Relaxed structures: I41/amd WB(001) on I41md TaAs(001)

5 cells of WB(001) on 4 of TaAs(001), with [2-10] along [010]; the film is strained by −1.6% and −1.6% in the plane and +1.5% along its normal. The learned potential PET-MAD placed the film on the substrate, for up to three pairs of terminations. DFT then relaxed up to 6 Å on each side of the interface, with the rest of the substrate held and the rest of the film rigid, and the same atoms of each slab alone.

The interface (16 As, 30 B, 16 Ta and 30 W atoms), relaxed in r2SCAN+rVV10:
92
Lattice="6.8749 0 0 0 6.8749 0 0 0 38.4" pbc="T T F"
As 0.003 1.709 7.657
As 3.441 1.709 7.657
As 0.003 5.146 7.657
As 3.441 5.146 7.657
Ta 1.725 3.426 8.615
Ta 5.163 3.426 8.615
Ta 1.725 6.864 8.615
Ta 5.163 6.864 8.615
As 0.004 3.435 10.62
As 3.442 3.435 10.62
As 0.004 6.873 10.62
As 3.442 6.873 10.62
Ta 1.722 1.717 11.602
Ta 5.16 1.717 11.602
Ta 1.722 5.155 11.602
Ta 5.16 5.155 11.602
As 1.724 3.44 13.549
As 5.152 3.435 13.539
As 1.714 6.872 13.536
As 5.164 6.873 13.548
Ta 0.005 1.726 14.502
Ta 3.436 1.706 14.5
Ta 6.864 5.148 14.513
Ta 3.449 5.165 14.502
As 1.719 1.667 16.456
As 5.147 1.794 16.469
As 5.18 5.095 16.495
As 1.705 5.232 16.456
Ta 3.541 6.859 17.45
Ta 6.838 0.026 17.465
Ta 0.091 3.426 17.488
Ta 3.287 3.437 17.495
B 4.479 1.466 19.306
B 1.718 2.848 19.318
B 3.175 5.502 19.302
B 5.843 4.188 19.464
B 0.357 0.07 19.604
W 2.412 0.759 19.822
W 6.554 2.106 19.926
W 1.021 4.898 19.859
W 5.167 6.293 19.928
W 3.835 3.494 20.039
W 1.733 2.827 21.75
W 3.104 5.591 21.742
W 0.375 0.057 21.814
W 4.481 1.417 21.773
W 5.909 4.182 21.793
B 2.424 0.764 22.457
B 6.551 2.118 22.466
B 3.812 3.512 22.461
B 1.071 4.877 22.457
B 5.18 6.245 22.454
B 3.806 0.063 23.509
B 1.059 1.444 23.523
B 5.184 2.817 23.518
B 2.434 4.191 23.505
B 6.561 5.565 23.542
W 5.862 0.752 24.238
W 3.125 2.131 24.225
W 0.376 3.501 24.242
W 4.484 4.883 24.222
W 1.757 6.252 24.237
W 3.808 0.066 26.026
W 1.058 1.441 26.026
W 5.183 2.816 26.026
W 2.433 4.191 26.026
W 6.558 5.566 26.026
B 5.871 0.754 26.738
B 3.121 2.129 26.738
B 0.371 3.504 26.738
B 4.496 4.879 26.738
B 1.746 6.254 26.738
B 2.433 0.753 27.821
B 6.558 2.128 27.821
B 3.808 3.503 27.821
B 1.058 4.878 27.821
B 5.183 6.253 27.821
W 0.369 0.066 28.474
W 4.494 1.441 28.474
W 1.744 2.816 28.474
W 5.869 4.191 28.474
W 3.119 5.566 28.474
W 2.435 0.757 30.315
W 6.56 2.132 30.315
W 3.81 3.507 30.315
W 1.06 4.882 30.315
W 5.185 6.257 30.315
B 0.372 0.068 30.809
B 4.496 1.442 30.809
B 1.746 2.817 30.809
B 5.871 4.192 30.809
B 3.122 5.567 30.809

The strained slab of I41/amd WB(001) alone (30 B and 30 W atoms), relaxed in r2SCAN+rVV10:
60
Lattice="6.8749 0 0 0 6.8749 0 0 0 25.6" pbc="T T F"
B 0.375 0.075 7.157
B 4.5 1.45 7.157
B 1.749 2.825 7.157
B 5.874 4.2 7.157
B 3.124 5.575 7.157
W 2.437 0.763 7.622
W 6.562 2.138 7.622
W 3.812 3.513 7.622
W 1.062 4.888 7.622
W 5.187 6.263 7.622
W 0.375 0.075 9.461
W 4.5 1.45 9.461
W 1.75 2.825 9.461
W 5.874 4.2 9.461
W 3.124 5.575 9.461
B 2.437 0.763 10.131
B 6.562 2.138 10.131
B 3.812 3.513 10.131
B 1.062 4.888 10.131
B 5.187 6.263 10.131
B 3.812 0.075 11.21
B 1.062 1.45 11.21
B 5.187 2.825 11.21
B 2.437 4.2 11.21
B 6.562 5.575 11.21
W 5.874 0.763 11.908
W 3.124 2.138 11.908
W 0.374 3.513 11.908
W 4.499 4.888 11.908
W 1.749 6.263 11.908
W 3.812 0.075 13.695
W 1.062 1.45 13.695
W 5.187 2.825 13.695
W 2.437 4.2 13.695
W 6.562 5.575 13.695
B 5.875 0.763 14.408
B 3.125 2.138 14.408
B 0.375 3.513 14.408
B 4.5 4.888 14.408
B 1.75 6.263 14.408
B 2.437 0.762 15.49
B 6.562 2.137 15.49
B 3.812 3.512 15.49
B 1.062 4.887 15.49
B 5.187 6.262 15.49
W 0.373 0.076 16.143
W 4.498 1.45 16.143
W 1.748 2.825 16.143
W 5.873 4.2 16.143
W 3.123 5.575 16.143
W 2.439 0.766 17.984
W 6.564 2.141 17.984
W 3.814 3.516 17.984
W 1.064 4.891 17.984
W 5.189 6.266 17.984
B 0.376 0.077 18.479
B 4.5 1.452 18.479
B 1.75 2.827 18.479
B 5.875 4.202 18.479
B 3.126 5.577 18.479
